Relaxed structures from a DFT study of Cd on Ti's site in TiC (Fm-3m)

They can include metastable forms and reference structures, such as a clean host or a free molecule. Learned potentials proposed many of the starting structures, and made any amorphous part.

A periodic cell (C64CdTi63), relaxed in PBEsol:
128
Lattice="0 8.5862 8.5862 8.5862 0 8.5862 8.5862 8.5862 0" pbc="T T T"
Ti 2.147 0.002 2.149
C 2.141 2.145 2.142
Ti 4.293 2.15 2.148
C 4.291 4.295 2.148
Ti 6.436 4.293 2.148
C 6.441 6.445 2.142
Ti 8.584 6.438 2.148
C 8.584 8.588 2.271
Ti 4.291 0.002 4.293
Ti 6.436 2.15 4.291
Ti 2.146 2.15 4.295
C 4.291 2.15 4.293
C 2.146 4.295 4.293
Ti 4.291 4.295 4.293
C 6.435 4.295 4.293
Ti 8.584 4.295 4.292
C 4.291 6.439 4.293
Ti 6.435 6.439 4.295
C 8.584 6.436 4.302
Ti 10.732 6.439 4.294
C 6.432 8.588 4.302
Ti 8.584 8.588 4.31
C 10.736 8.588 4.302
C 8.584 10.74 4.302
Ti 6.435 0.001 6.437
Ti 4.289 2.15 6.437
C 6.441 2.144 6.443
Ti 8.584 2.151 6.437
Ti 2.146 4.292 6.437
C 4.291 4.294 6.437
Ti 6.435 4.296 6.437
C 8.584 4.304 6.433
Ti 10.732 4.296 6.437
C 2.141 6.445 6.443
Ti 4.293 6.439 6.437
C 6.436 6.439 6.437
Ti 8.584 6.437 6.435
C 10.732 6.439 6.437
Ti 12.875 6.439 6.437
C 4.3 8.588 6.434
Ti 6.434 8.588 6.436
Ti 10.734 8.588 6.436
C 12.868 8.588 6.434
C 6.436 10.736 6.437
Ti 8.584 10.738 6.436
C 10.732 10.736 6.437
C 8.584 12.872 6.434
C 8.584 8.588 6.45
Cd 8.584 0.002 8.586
Ti 6.435 2.15 8.586
Ti 10.733 2.151 8.586
C 8.584 2.274 8.586
Ti 4.291 4.295 8.586
C 6.432 4.304 8.586
Ti 8.584 4.313 8.586
C 10.736 4.304 8.586
Ti 12.877 4.295 8.586
Ti 2.147 6.439 8.586
C 4.3 6.436 8.586
Ti 6.434 6.437 8.586
Ti 10.734 6.437 8.586
C 12.868 6.436 8.586
Ti 15.021 6.438 8.586
C 8.584 6.452 8.586
C 2.27 8.588 8.586
Ti 4.309 8.588 8.586
C 6.449 8.588 8.586
Ti 8.584 8.588 8.586
C 10.719 8.588 8.586
Ti 12.859 8.588 8.586
C 14.899 8.588 8.586
C 4.3 10.74 8.586
Ti 6.434 10.738 8.586
C 8.584 10.723 8.586
Ti 10.734 10.738 8.586
C 12.868 10.74 8.586
C 6.432 12.872 8.586
Ti 8.584 12.863 8.586
C 10.736 12.872 8.586
C 8.584 14.902 8.586
Ti 8.584 2.15 10.735
C 8.584 4.304 10.738
Ti 10.732 4.297 10.734
C 6.436 6.439 10.734
Ti 8.584 6.437 10.736
C 10.732 6.439 10.734
Ti 12.875 6.439 10.734
C 4.3 8.588 10.738
Ti 6.434 8.588 10.736
C 8.584 8.588 10.721
Ti 10.734 8.588 10.736
C 12.868 8.588 10.738
Ti 15.021 8.588 10.735
C 6.436 10.736 10.734
Ti 8.584 10.738 10.736
C 10.732 10.736 10.734
Ti 12.875 10.736 10.734
C 15.028 10.73 10.728
C 8.584 12.872 10.738
Ti 10.733 12.879 10.734
C 12.877 12.881 10.734
Ti 15.022 12.883 10.734
C 10.727 15.031 10.729
Ti 12.879 15.025 10.734
Ti 8.584 4.295 12.879
C 8.584 6.436 12.87
Ti 10.733 6.439 12.877
C 6.432 8.588 12.87
Ti 8.584 8.588 12.86
C 10.736 8.588 12.87
Ti 12.877 8.588 12.879
C 8.584 10.74 12.869
Ti 10.732 10.736 12.877
C 12.877 10.736 12.879
Ti 15.022 10.736 12.881
C 10.732 12.881 12.879
Ti 12.877 12.881 12.879
C 15.022 12.881 12.879
C 12.877 15.025 12.879
Ti 15.022 15.025 12.877
C 8.584 8.587 14.9
Ti 8.584 6.438 15.023
Ti 10.733 8.587 15.023
C 10.727 10.73 15.029
Ti 12.879 10.736 15.023
C 12.877 12.881 15.023
Ti 15.022 12.879 15.023
C 15.028 15.031 15.029
